Relaxed structures from a DFT study of W on Te's site in free-standing monolayer 2H-WTe2

They can include metastable forms and reference structures, such as a clean host or a free molecule. Learned potentials proposed many of the starting structures, and made any amorphous part.

A slab (Te71W37, charge +2), relaxed in HSE06:
108
Lattice="21.1208 0 0 -10.5604 18.2912 0 0 0 20" pbc="T T F"
Te 3.574 2.01 8.102
Te 17.551 2.01 8.106
Te -1.766 5.135 8.106
Te 1.764 5.14 8.103
Te -8.752 17.243 8.103
Te 8.753 17.243 8.102
Te 7.059 2.035 8.212
Te 14.062 2.036 8.212
Te 8.805 5.084 8.218
Te 12.313 5.084 8.219
Te -3.531 8.144 8.213
Te 3.53 8.148 8.211
Te 7.044 8.136 8.219
Te 14.076 8.135 8.219
Te -1.76 11.186 8.223
Te 1.76 11.188 8.223
Te 8.799 11.174 8.218
Te 12.323 11.174 8.219
Te -7.031 14.21 8.212
Te -3.512 14.222 8.223
Te 3.512 14.224 8.223
Te 7.032 14.211 8.211
Te -1.752 17.271 8.223
Te 1.752 17.272 8.222
Te 0.003 2.032 8.338
Te 10.56 2.033 8.337
Te 5.284 5.087 8.327
Te 15.834 5.085 8.327
Te -0.001 8.146 8.339
Te 10.56 8.131 8.331
Te -5.279 11.179 8.337
Te 5.28 11.181 8.336
Te 0 14.227 8.341
Te 10.561 14.222 8.326
Te -5.264 17.267 8.34
Te 5.265 17.269 8.338
W 1.952 3.16 9.929
W 19.177 3.155 9.934
W 10.56 18.073 9.929
W 3.396 0.074 10.003
W 17.725 0.072 10.003
W 5.259 2.94 10.027
W 15.862 2.94 10.028
W -0.001 5.953 10.004
W -3.416 6.133 10.028
W 3.412 6.137 10.027
W 7.12 6.146 10.049
W 10.561 12.103 10.049
W -8.714 15.318 10.027
W 8.715 15.317 10.026
W 7.126 0.056 10.052
W 13.996 0.055 10.052
W 8.722 3.097 10.058
W 12.397 3.097 10.058
W 10.559 6.015 10.058
W 13.998 6.145 10.05
W 5.281 9.058 10.057
W 15.838 9.056 10.058
W -1.849 9.191 10.053
W 1.847 9.193 10.052
W 8.728 9.19 10.058
W 12.393 9.189 10.058
W 0 12.105 10.064
W -3.444 12.238 10.063
W 3.445 12.239 10.062
W 7.12 12.24 10.057
W 14.002 12.239 10.058
W -5.283 15.143 10.052
W 5.285 15.145 10.051
W -1.837 15.288 10.064
W 1.837 15.289 10.063
W 0 18.206 10.063
W 0.008 2.03 11.084
Te 5.27 5.078 11.744
Te 15.848 5.076 11.747
Te 0 8.101 11.741
Te 10.561 14.239 11.744
Te -5.304 17.29 11.74
Te 5.304 17.291 11.741
Te 10.56 2.038 11.784
Te 10.56 8.131 11.787
Te -5.283 11.176 11.784
Te 5.284 11.178 11.783
Te 0 14.227 11.788
Te 3.477 2.026 11.862
Te 7.025 2.041 11.883
Te 14.096 2.04 11.883
Te 17.644 2.025 11.862
Te -1.732 5.046 11.863
Te 1.731 5.048 11.862
Te 8.797 5.086 11.893
Te 12.32 5.085 11.893
Te -3.519 8.112 11.883
Te 3.518 8.115 11.883
Te 7.041 8.129 11.892
Te 14.078 8.128 11.893
Te -1.76 11.173 11.898
Te 1.761 11.174 11.897
Te 8.804 11.18 11.892
Te 12.317 11.18 11.893
Te -7.053 14.238 11.883
Te -3.524 14.229 11.898
Te 3.525 14.23 11.896
Te 7.054 14.239 11.883
Te -8.815 17.319 11.861
Te -1.764 17.279 11.897
Te 1.764 17.28 11.897
Te 8.815 17.317 11.861

A slab (Te71W37), relaxed in HSE06:
108
Lattice="21.1208 0 0 -10.5604 18.2912 0 0 0 20" pbc="T T F"
Te -8.632 17.119 8.048
Te -1.81 5.29 8.066
Te 17.539 2.032 8.227
Te 3.426 1.997 8.347
Te 7.008 2.029 8.331
Te 1.691 5.017 8.337
Te 12.278 5.076 8.322
Te 15.808 5.115 8.285
Te 3.503 8.103 8.336
Te 10.517 8.106 8.334
Te 14.05 8.136 8.294
Te -3.545 8.215 8.251
Te 0.014 8.18 8.307
Te 8.775 11.149 8.327
Te -5.262 11.187 8.282
Te -1.73 11.217 8.289
Te 1.788 11.2 8.328
Te 12.31 11.15 8.292
Te -6.976 14.16 8.258
Te -3.468 14.228 8.286
Te 0.044 14.249 8.333
Te 10.577 14.186 8.283
Te 8.78 17.249 8.255
Te -5.221 17.258 8.304
Te -1.725 17.284 8.33
Te 5.292 17.284 8.317
Te -0.122 1.966 8.37
Te 10.54 2.04 8.356
Te 14.081 2.06 8.354
Te 5.208 5.039 8.385
Te 8.75 5.064 8.355
Te 7 8.097 8.353
Te 5.279 11.16 8.357
Te 3.56 14.243 8.357
Te 7.072 14.223 8.351
Te 1.79 17.299 8.351
W -1.928 3.372 9.908
W -10.311 17.997 9.912
W -0.11 6.103 10.048
W -3.53 6.18 10.031
W -8.736 15.2 10.032
W -7.088 18.168 10.045
W 7.07 0.004 10.122
W 10.579 0.005 10.144
W 14.131 0.012 10.142
W 17.594 0.026 10.106
W 5.221 2.968 10.138
W 12.307 3.068 10.14
W 15.894 3.1 10.091
W 3.418 6.08 10.139
W 10.531 6.08 10.136
W 14.048 6.111 10.095
W 8.769 9.129 10.136
W 12.299 9.137 10.102
W -1.783 9.188 10.074
W 1.775 9.169 10.122
W 15.826 9.165 10.078
W -3.499 12.206 10.087
W 0.019 12.207 10.117
W 3.534 12.204 10.145
W 7.049 12.184 10.14
W 10.561 12.166 10.096
W 14.09 12.165 10.079
W -5.244 15.202 10.074
W -1.739 15.246 10.116
W 1.795 15.266 10.142
W 5.326 15.287 10.142
W 8.879 15.262 10.093
W 1.604 2.97 10.154
W 8.756 3.033 10.15
W 6.995 6.075 10.156
W 5.25 9.118 10.151
W -0.609 1.672 11.111
Te 3.375 1.916 11.886
Te 6.993 2.005 11.948
Te 10.55 2.039 11.936
Te 14.129 2.079 11.903
Te 17.715 2.092 11.895
Te 1.592 5.013 11.9
Te 5.19 5.028 11.916
Te 8.766 5.067 11.943
Te 12.314 5.097 11.928
Te 15.855 5.147 11.859
Te -1.821 5.165 11.885
Te -0.032 8.135 11.857
Te 3.474 8.103 11.945
Te 7.011 8.108 11.946
Te 10.547 8.123 11.917
Te 14.073 8.143 11.888
Te -3.536 8.169 11.871
Te -5.269 11.182 11.88
Te -1.756 11.19 11.896
Te 1.761 11.189 11.93
Te 5.283 11.169 11.937
Te 8.811 11.168 11.924
Te 12.328 11.166 11.891
Te -7.01 14.192 11.866
Te -3.505 14.219 11.899
Te 0.02 14.236 11.918
Te 3.561 14.246 11.932
Te 10.629 14.21 11.864
Te 7.112 14.254 11.907
Te -8.745 17.175 11.904
Te -5.284 17.242 11.858
Te -1.748 17.268 11.927
Te 1.794 17.299 11.938
Te 8.909 17.368 11.869
Te 5.325 17.306 11.952

A slab (Te71W37, net moment 2 μB), relaxed in HSE06:
108
Lattice="21.1208 0 0 -10.5604 18.2912 0 0 0 20" pbc="T T F"
Te -1.782 5.249 8.076
Te -8.666 17.172 8.076
Te 17.545 2.011 8.174
Te -3.537 8.195 8.238
Te -6.992 14.179 8.238
Te 8.753 17.237 8.174
Te -0.097 1.977 8.305
Te 3.455 2.025 8.285
Te 7.015 2.036 8.313
Te 10.545 2.037 8.341
Te 14.076 2.049 8.314
Te 1.721 5.029 8.284
Te 8.768 5.07 8.325
Te 12.291 5.075 8.297
Te 15.827 5.097 8.286
Te 3.51 8.106 8.313
Te 7.014 8.107 8.325
Te 10.532 8.113 8.321
Te 14.06 8.132 8.274
Te 0.014 8.166 8.301
Te -5.267 11.186 8.282
Te -1.738 11.208 8.273
Te 1.779 11.194 8.305
Te 5.276 11.163 8.341
Te 8.78 11.155 8.297
Te 12.312 11.159 8.274
Te -3.483 14.231 8.274
Te 0.028 14.243 8.325
Te 3.54 14.234 8.32
Te 7.052 14.214 8.314
Te 10.567 14.207 8.286
Te -5.241 17.269 8.301
Te -1.737 17.284 8.305
Te 1.777 17.288 8.32
Te 5.284 17.278 8.32
Te 5.236 5.055 8.354
W 19.179 3.284 9.893
W 10.673 18.016 9.893
W -0.056 6.074 10.034
W -3.498 6.162 10.019
W -8.733 15.229 10.019
W -7.089 18.254 10.034
W 7.068 0.008 10.103
W 14.099 0.019 10.114
W 17.649 0.028 10.07
W 1.653 2.987 10.108
W 5.222 2.99 10.112
W 8.762 3.047 10.126
W 15.895 3.044 10.066
W 12.324 3.067 10.114
W 3.441 6.076 10.112
W 7.021 6.086 10.129
W 10.543 6.074 10.113
W 14.051 6.109 10.077
W 5.259 9.113 10.126
W 8.772 9.142 10.113
W 12.318 9.144 10.085
W 15.832 9.147 10.066
W -1.788 9.181 10.063
W 1.781 9.166 10.103
W -3.496 12.208 10.076
W 0.012 12.191 10.101
W 3.518 12.208 10.121
W 7.058 12.188 10.114
W 10.556 12.163 10.077
W 14.077 12.186 10.066
W -5.264 15.201 10.063
W 5.306 15.249 10.114
W -1.757 15.254 10.101
W 1.793 15.262 10.12
W 8.824 15.292 10.066
W 0.011 18.283 10.121
W -0.479 1.757 11.222
Te 15.868 5.114 11.825
Te -0.023 8.121 11.834
Te 10.602 14.234 11.825
Te -5.299 17.259 11.834
Te 3.398 1.962 11.887
Te 6.998 2.017 11.92
Te 10.556 2.038 11.904
Te 14.127 2.067 11.89
Te 17.707 2.063 11.884
Te 1.638 5.011 11.887
Te 5.219 5.045 11.892
Te -1.787 5.12 11.854
Te 8.78 5.073 11.924
Te 12.324 5.092 11.908
Te -3.529 8.148 11.862
Te 3.486 8.1 11.92
Te 7.023 8.116 11.924
Te 10.556 8.127 11.888
Te 14.08 8.134 11.877
Te -5.275 11.181 11.857
Te -1.76 11.183 11.887
Te 1.759 11.183 11.914
Te 5.283 11.172 11.904
Te 8.812 11.175 11.908
Te 12.325 11.175 11.877
Te -7.029 14.21 11.862
Te -3.516 14.224 11.887
Te 0.011 14.233 11.891
Te 3.547 14.24 11.919
Te 7.093 14.25 11.89
Te -8.78 17.232 11.854
Te -1.756 17.272 11.913
Te 1.785 17.291 11.919
Te 5.329 17.303 11.886
Te 8.88 17.352 11.884

A slab (Te71W37), relaxed in HSE06:
108
Lattice="21.1208 0 0 -10.5604 18.2912 0 0 0 20" pbc="T T F"
Te -1.781 5.248 8.076
Te -8.665 17.172 8.076
Te 17.542 2.007 8.176
Te -3.538 8.195 8.238
Te -6.992 14.179 8.238
Te 8.749 17.238 8.176
Te -0.098 1.977 8.305
Te 3.456 2.025 8.283
Te 7.015 2.036 8.313
Te 10.544 2.036 8.34
Te 14.075 2.048 8.315
Te 1.722 5.03 8.282
Te 8.768 5.07 8.324
Te 12.291 5.075 8.296
Te 15.827 5.097 8.285
Te 3.51 8.106 8.313
Te 7.015 8.108 8.324
Te 10.532 8.113 8.321
Te 14.06 8.132 8.274
Te 0.014 8.165 8.304
Te -5.267 11.185 8.282
Te -1.739 11.207 8.273
Te 1.778 11.193 8.305
Te 5.275 11.162 8.34
Te 8.78 11.156 8.296
Te 12.312 11.16 8.274
Te -3.484 14.23 8.274
Te 0.027 14.242 8.325
Te 3.538 14.233 8.32
Te 7.051 14.214 8.315
Te 10.567 14.206 8.284
Te -5.241 17.269 8.302
Te -1.738 17.283 8.304
Te 1.775 17.288 8.32
Te 5.278 17.274 8.313
Te 5.237 5.056 8.354
W 19.178 3.286 9.894
W 10.676 18.015 9.894
W -0.053 6.07 10.034
W -3.498 6.163 10.02
W -8.733 15.228 10.019
W -7.089 18.257 10.034
W 7.068 0.008 10.103
W 14.099 0.017 10.113
W 17.635 0.02 10.068
W 1.657 2.99 10.107
W 5.222 2.992 10.112
W 8.762 3.047 10.126
W 15.894 3.046 10.065
W 12.322 3.066 10.114
W 3.441 6.075 10.112
W 7.022 6.087 10.129
W 10.543 6.074 10.113
W 14.051 6.109 10.076
W 5.26 9.113 10.126
W 8.772 9.142 10.113
W 12.318 9.145 10.085
W 15.832 9.147 10.066
W -1.79 9.18 10.064
W 1.781 9.166 10.104
W -3.496 12.208 10.077
W 0.011 12.19 10.101
W 3.517 12.206 10.121
W 7.057 12.187 10.114
W 10.555 12.164 10.076
W 14.077 12.186 10.066
W -5.265 15.2 10.064
W -1.758 15.254 10.101
W 1.791 15.261 10.119
W 5.303 15.251 10.113
W 8.825 15.29 10.065
W 0.009 18.282 10.121
W -0.468 1.762 11.213
Te 15.867 5.114 11.825
Te -0.024 8.12 11.834
Te 10.602 14.233 11.826
Te -5.299 17.259 11.834
Te 3.399 1.963 11.887
Te 6.997 2.018 11.919
Te 10.555 2.038 11.904
Te 14.126 2.066 11.888
Te 17.704 2.058 11.879
Te 1.64 5.011 11.889
Te 5.22 5.047 11.892
Te -1.788 5.12 11.855
Te 8.781 5.073 11.924
Te 12.324 5.092 11.908
Te -3.53 8.148 11.862
Te 3.486 8.1 11.92
Te 7.024 8.116 11.924
Te 10.556 8.127 11.888
Te 14.08 8.134 11.877
Te -5.275 11.181 11.857
Te -1.761 11.183 11.888
Te 1.759 11.182 11.914
Te 5.282 11.171 11.904
Te 8.811 11.176 11.908
Te 12.324 11.175 11.877
Te -7.029 14.21 11.862
Te -3.517 14.224 11.887
Te 0.009 14.232 11.891
Te 3.546 14.239 11.918
Te 7.092 14.25 11.888
Te -8.78 17.231 11.855
Te -1.757 17.272 11.914
Te 1.784 17.291 11.918
Te 5.324 17.3 11.89
Te 8.875 17.353 11.879

A slab (Te71W37, charge -1, net moment 1 μB), relaxed in r2SCAN+rVV10:
108
Lattice="21.2283 0 0 -10.6142 18.3843 0 0 0 20" pbc="T T F"
Te -8.681 17.214 8.042
Te -1.808 5.287 8.093
Te 17.625 2.042 8.221
Te -0.119 1.983 8.308
Te 7.044 2.037 8.332
Te 1.708 5.041 8.329
Te 12.345 5.103 8.327
Te 15.894 5.133 8.298
Te 3.523 8.146 8.347
Te -3.556 8.243 8.263
Te 0.015 8.21 8.316
Te 10.576 8.153 8.344
Te 14.128 8.178 8.31
Te -5.287 11.242 8.296
Te 8.825 11.216 8.342
Te 12.376 11.214 8.302
Te -1.737 11.267 8.304
Te 1.797 11.254 8.335
Te -7.016 14.242 8.281
Te -3.486 14.297 8.294
Te 0.044 14.317 8.342
Te 10.632 14.273 8.293
Te -5.247 17.345 8.307
Te -1.734 17.367 8.34
Te 5.324 17.376 8.33
Te 8.848 17.369 8.292
Te 3.439 2.001 8.356
Te 10.594 2.047 8.362
Te 14.147 2.063 8.36
Te 5.235 5.065 8.386
Te 8.797 5.091 8.367
Te 7.039 8.143 8.359
Te 5.309 11.224 8.364
Te 3.578 14.316 8.368
Te 7.11 14.308 8.352
Te 1.798 17.381 8.352
W 19.291 3.327 9.923
W -10.328 18.145 9.934
W -3.538 6.202 10.044
W -8.789 15.304 10.046
W 7.104 0.005 10.128
W 14.19 0.003 10.149
W 17.677 0.058 10.122
W 1.577 2.986 10.148
W 5.254 2.986 10.14
W 12.366 3.086 10.146
W 15.974 3.098 10.098
W -0.085 6.124 10.059
W 3.436 6.106 10.144
W 10.592 6.113 10.145
W 14.121 6.138 10.106
W -5.311 9.209 10.093
W -1.788 9.225 10.088
W 1.782 9.214 10.133
W 8.814 9.177 10.147
W 12.365 9.191 10.115
W 10.624 12.239 10.109
W 14.163 12.224 10.094
W -3.515 12.268 10.102
W 0.024 12.266 10.129
W 7.083 12.26 10.149
W -5.26 15.286 10.086
W -1.749 15.316 10.127
W 8.918 15.344 10.1
W -7.126 18.244 10.051
W 10.637 0 10.152
W 8.8 3.042 10.156
W 7.028 6.11 10.163
W 5.283 9.171 10.16
W 3.55 12.262 10.154
W 1.799 15.345 10.152
W 5.356 15.362 10.152
W -0.576 1.696 11.199
Te 3.38 1.93 11.876
Te 10.604 2.047 11.944
Te 14.197 2.083 11.911
Te 17.787 2.109 11.93
Te 1.611 5.023 11.915
Te 5.216 5.051 11.924
Te 8.811 5.092 11.946
Te 12.38 5.121 11.94
Te -1.813 5.16 11.884
Te 15.939 5.158 11.87
Te -3.547 8.196 11.888
Te -0.027 8.165 11.871
Te 10.603 8.167 11.928
Te 14.15 8.182 11.899
Te -5.292 11.238 11.897
Te -1.762 11.242 11.908
Te 1.772 11.242 11.945
Te 5.314 11.232 11.948
Te 8.857 11.235 11.93
Te 12.392 11.229 11.91
Te -7.049 14.275 11.871
Te -3.521 14.291 11.916
Te 0.021 14.306 11.932
Te 3.58 14.319 11.941
Te 7.151 14.338 11.923
Te 10.678 14.3 11.881
Te -8.786 17.282 11.937
Te -5.309 17.335 11.871
Te -1.758 17.354 11.933
Te 8.962 17.473 11.871
Te 7.026 2.016 11.957
Te 3.496 8.141 11.95
Te 7.048 8.151 11.958
Te 1.801 17.384 11.954
Te 5.354 17.398 11.958

A slab (Te71W37, charge -1, net moment 3 μB), relaxed in r2SCAN+rVV10:
108
Lattice="21.2283 0 0 -10.6142 18.3843 0 0 0 20" pbc="T T F"
Te -1.78 5.275 8.061
Te -8.706 17.271 8.062
Te 17.637 2.017 8.167
Te -3.552 8.239 8.234
Te -7.024 14.253 8.233
Te 8.795 17.328 8.164
Te -0.102 1.984 8.311
Te 3.476 2.044 8.296
Te 7.055 2.045 8.308
Te 14.137 2.05 8.294
Te 1.738 5.054 8.296
Te 8.818 5.098 8.326
Te 12.361 5.1 8.298
Te 15.925 5.11 8.33
Te 0.014 8.205 8.326
Te 3.529 8.152 8.308
Te 7.055 8.152 8.327
Te 10.594 8.159 8.345
Te 14.139 8.173 8.273
Te -5.293 11.243 8.312
Te 1.783 11.248 8.305
Te 8.828 11.219 8.297
Te 12.379 11.222 8.274
Te -1.748 11.264 8.274
Te -3.503 14.303 8.275
Te 0.021 14.311 8.343
Te 3.547 14.301 8.316
Te 7.074 14.282 8.294
Te 10.619 14.3 8.33
Te -5.271 17.358 8.327
Te -1.751 17.369 8.305
Te 1.775 17.37 8.317
Te 5.296 17.357 8.344
Te 10.601 2.046 8.364
Te 5.27 5.086 8.368
Te 5.303 11.222 8.364
W 19.266 3.314 9.886
W 10.73 18.091 9.886
W -0.064 6.082 10.04
W -3.459 6.215 10.025
W -8.73 15.345 10.025
W -7.149 18.353 10.04
W 7.12 0.02 10.112
W 14.134 0.035 10.117
W 17.746 0.03 10.066
W 1.657 3 10.127
W 5.271 3.002 10.118
W 15.958 2.992 10.069
W 8.793 3.07 10.133
W 12.413 3.084 10.12
W 3.466 6.129 10.118
W 7.071 6.125 10.136
W 10.603 6.091 10.122
W 14.108 6.155 10.085
W 5.285 9.144 10.133
W -1.816 9.237 10.073
W 1.808 9.221 10.112
W 8.808 9.202 10.122
W 12.406 9.205 10.095
W 15.918 9.171 10.077
W 0.008 12.237 10.11
W 10.614 12.205 10.085
W -3.494 12.281 10.088
W 3.513 12.277 10.128
W 7.109 12.272 10.12
W 14.132 12.265 10.077
W -5.292 15.258 10.073
W -1.782 15.338 10.11
W 1.805 15.341 10.126
W 5.327 15.287 10.116
W 8.801 15.389 10.068
W 0.005 18.353 10.128
W -0.467 1.773 11.206
Te 15.966 5.121 11.791
Te -0.022 8.157 11.826
Te -5.301 11.239 11.85
Te 10.648 14.33 11.791
Te -5.331 17.351 11.826
Te 3.419 1.983 11.894
Te 7.038 2.028 11.939
Te 10.613 2.047 11.894
Te 14.194 2.066 11.919
Te 17.812 2.065 11.881
Te 1.657 5.035 11.894
Te -1.783 5.128 11.875
Te 5.251 5.075 11.892
Te 8.829 5.101 11.938
Te 12.394 5.115 11.922
Te 3.506 8.145 11.939
Te -3.541 8.186 11.886
Te 7.063 8.16 11.938
Te 10.616 8.172 11.882
Te 14.158 8.174 11.898
Te -1.769 11.238 11.907
Te 1.765 11.238 11.931
Te 5.31 11.232 11.894
Te 8.857 11.24 11.922
Te 12.388 11.238 11.898
Te -7.064 14.289 11.886
Te -3.535 14.298 11.906
Te 0.006 14.303 11.889
Te 3.557 14.31 11.934
Te 7.116 14.323 11.918
Te -8.835 17.341 11.874
Te -1.769 17.359 11.931
Te 1.788 17.374 11.933
Te 5.346 17.385 11.861
Te 8.925 17.455 11.883

A slab (Te71W37, charge -1, net moment 1 μB), relaxed in HSE06:
108
Lattice="21.1208 0 0 -10.5604 18.2912 0 0 0 20" pbc="T T F"
Te -8.636 17.123 8.048
Te -1.802 5.265 8.091
Te 17.531 2.031 8.225
Te -0.121 1.975 8.316
Te 7.004 2.027 8.328
Te 1.698 5.017 8.32
Te 12.279 5.076 8.321
Te 15.811 5.107 8.294
Te 3.503 8.103 8.343
Te 10.52 8.111 8.337
Te 14.054 8.136 8.303
Te -3.54 8.204 8.255
Te 0.013 8.17 8.31
Te -5.261 11.185 8.288
Te -1.729 11.211 8.297
Te 1.787 11.197 8.328
Te 8.778 11.158 8.336
Te 12.311 11.156 8.295
Te -6.979 14.168 8.275
Te -3.468 14.224 8.287
Te 0.043 14.245 8.336
Te 7.071 14.235 8.348
Te 10.575 14.199 8.288
Te -5.22 17.255 8.299
Te -1.726 17.28 8.335
Te 1.788 17.293 8.347
Te 5.298 17.29 8.329
Te 8.8 17.28 8.295
Te 3.419 1.99 8.352
Te 10.538 2.037 8.357
Te 14.073 2.052 8.357
Te 5.207 5.039 8.38
Te 8.75 5.065 8.36
Te 7.002 8.1 8.351
Te 5.28 11.166 8.358
Te 3.559 14.245 8.364
W 19.191 3.315 9.921
W -10.278 18.052 9.933
W -3.527 6.177 10.037
W -8.744 15.214 10.04
W -7.08 18.151 10.046
W 7.066 0.003 10.12
W 10.583 0 10.144
W 14.116 0.003 10.144
W 17.585 0.056 10.123
W 1.576 2.98 10.137
W 5.224 2.973 10.134
W 8.753 3.027 10.148
W 12.3 3.07 10.139
W 15.885 3.084 10.094
W -0.084 6.096 10.052
W 3.418 6.071 10.137
W 10.536 6.082 10.136
W 14.046 6.107 10.097
W 8.768 9.128 10.137
W 12.3 9.144 10.105
W -5.286 9.163 10.083
W -1.782 9.18 10.079
W 1.77 9.169 10.124
W -3.499 12.206 10.092
W 0.023 12.204 10.12
W 3.53 12.2 10.146
W 7.045 12.197 10.141
W 10.569 12.175 10.1
W 14.091 12.159 10.085
W -5.232 15.207 10.078
W -1.741 15.237 10.118
W 1.788 15.267 10.144
W 5.328 15.284 10.146
W 8.87 15.26 10.095
W 6.991 6.079 10.154
W 5.257 9.123 10.151
W -0.589 1.68 11.202
Te 3.362 1.918 11.865
Te 6.987 2.005 11.945
Te 10.547 2.037 11.934
Te 14.119 2.073 11.903
Te 17.688 2.102 11.925
Te 1.6 5.002 11.907
Te 5.189 5.026 11.915
Te -1.809 5.144 11.874
Te 8.764 5.067 11.936
Te 12.314 5.096 11.929
Te 15.855 5.136 11.86
Te -0.029 8.126 11.86
Te 3.476 8.099 11.937
Te 7.012 8.109 11.947
Te 10.547 8.125 11.917
Te 14.076 8.141 11.886
Te -3.531 8.159 11.877
Te -5.267 11.18 11.885
Te -1.754 11.185 11.896
Te 1.762 11.185 11.934
Te 5.285 11.173 11.937
Te 8.811 11.176 11.918
Te 12.328 11.171 11.897
Te -7.011 14.198 11.861
Te -3.503 14.217 11.905
Te 0.019 14.232 11.92
Te 3.559 14.246 11.931
Te 10.624 14.222 11.873
Te 7.112 14.261 11.915
Te -8.736 17.185 11.924
Te -5.28 17.243 11.864
Te -1.75 17.266 11.922
Te 1.789 17.295 11.945
Te 8.913 17.372 11.87
Te 5.322 17.308 11.952

A slab (Te71W37, charge -1, net moment 3 μB), relaxed in HSE06:
108
Lattice="21.1208 0 0 -10.5604 18.2912 0 0 0 20" pbc="T T F"
Te 17.544 2.004 8.149
Te -1.771 5.243 8.053
Te -8.667 17.185 8.054
Te 8.748 17.239 8.149
Te -3.534 8.199 8.211
Te -6.987 14.18 8.212
Te -0.101 1.975 8.34
Te 3.462 2.033 8.264
Te 7.018 2.033 8.286
Te 14.061 2.035 8.271
Te 1.732 5.03 8.264
Te 8.773 5.072 8.304
Te 12.298 5.074 8.278
Te 3.509 8.11 8.286
Te 7.019 8.11 8.304
Te 14.067 8.13 8.254
Te -1.74 11.207 8.253
Te 1.773 11.189 8.282
Te 8.783 11.162 8.278
Te 12.314 11.166 8.254
Te -3.486 14.23 8.253
Te 3.524 14.226 8.294
Te 7.033 14.208 8.272
Te -1.744 17.281 8.282
Te 1.762 17.279 8.294
Te 10.547 2.035 8.4
Te 5.243 5.059 8.398
Te 15.848 5.082 8.372
Te 10.541 8.118 8.382
Te 0.01 8.161 8.359
Te -5.268 11.185 8.352
Te 5.275 11.165 8.4
Te 0.018 14.237 8.379
Te 10.565 14.232 8.372
Te -5.248 17.268 8.359
Te 5.269 17.268 8.387
W 19.142 3.3 9.881
W 10.667 17.977 9.882
W -0.059 6.007 10.032
W -3.403 6.214 10.024
W -8.641 15.285 10.024
W -7.148 18.285 10.032
W 7.118 0.039 10.105
W 14.013 0.054 10.113
W 17.697 0.055 10.064
W 5.24 2.942 10.108
W 15.868 2.925 10.067
W 1.694 3.011 10.101
W 8.709 3.076 10.127
W 12.389 3.09 10.116
W 10.548 6.014 10.117
W 3.408 6.116 10.108
W 7.072 6.115 10.128
W 13.997 6.145 10.082
W 5.258 9.053 10.126
W 15.838 9.075 10.074
W -1.845 9.214 10.068
W 1.833 9.194 10.104
W 8.723 9.176 10.117
W 12.383 9.181 10.092
W 0.007 12.128 10.104
W 10.559 12.098 10.082
W -3.437 12.242 10.084
W 3.455 12.236 10.122
W 7.11 12.233 10.116
W 14.018 12.227 10.074
W -5.264 15.135 10.068
W 5.293 15.157 10.113
W -1.814 15.282 10.104
W 1.833 15.284 10.121
W 8.707 15.328 10.067
W 0.003 18.214 10.122
W -0.475 1.76 11.212
Te 15.885 5.093 11.745
Te 10.593 14.259 11.745
Te 10.557 2.036 11.847
Te 5.223 5.048 11.843
Te -0.023 8.113 11.78
Te 10.561 8.13 11.837
Te -5.275 11.181 11.803
Te 5.281 11.173 11.847
Te 0.003 14.229 11.843
Te -5.307 17.264 11.78
Te 5.315 17.295 11.811
Te 3.396 1.975 11.896
Te 6.997 2.017 11.946
Te 14.116 2.051 11.934
Te 17.72 2.057 11.89
Te 1.648 5.003 11.896
Te -1.77 5.095 11.877
Te 8.782 5.074 11.947
Te 12.33 5.088 11.934
Te -3.52 8.146 11.902
Te 3.486 8.1 11.945
Te 7.025 8.117 11.947
Te 14.086 8.13 11.911
Te -1.76 11.181 11.918
Te 1.755 11.177 11.94
Te 8.811 11.182 11.934
Te 12.324 11.182 11.911
Te -7.026 14.218 11.902
Te -3.518 14.226 11.918
Te 3.533 14.234 11.946
Te 7.074 14.248 11.934
Te -8.794 17.259 11.877
Te -1.764 17.271 11.94
Te 1.773 17.283 11.946
Te 8.882 17.366 11.891
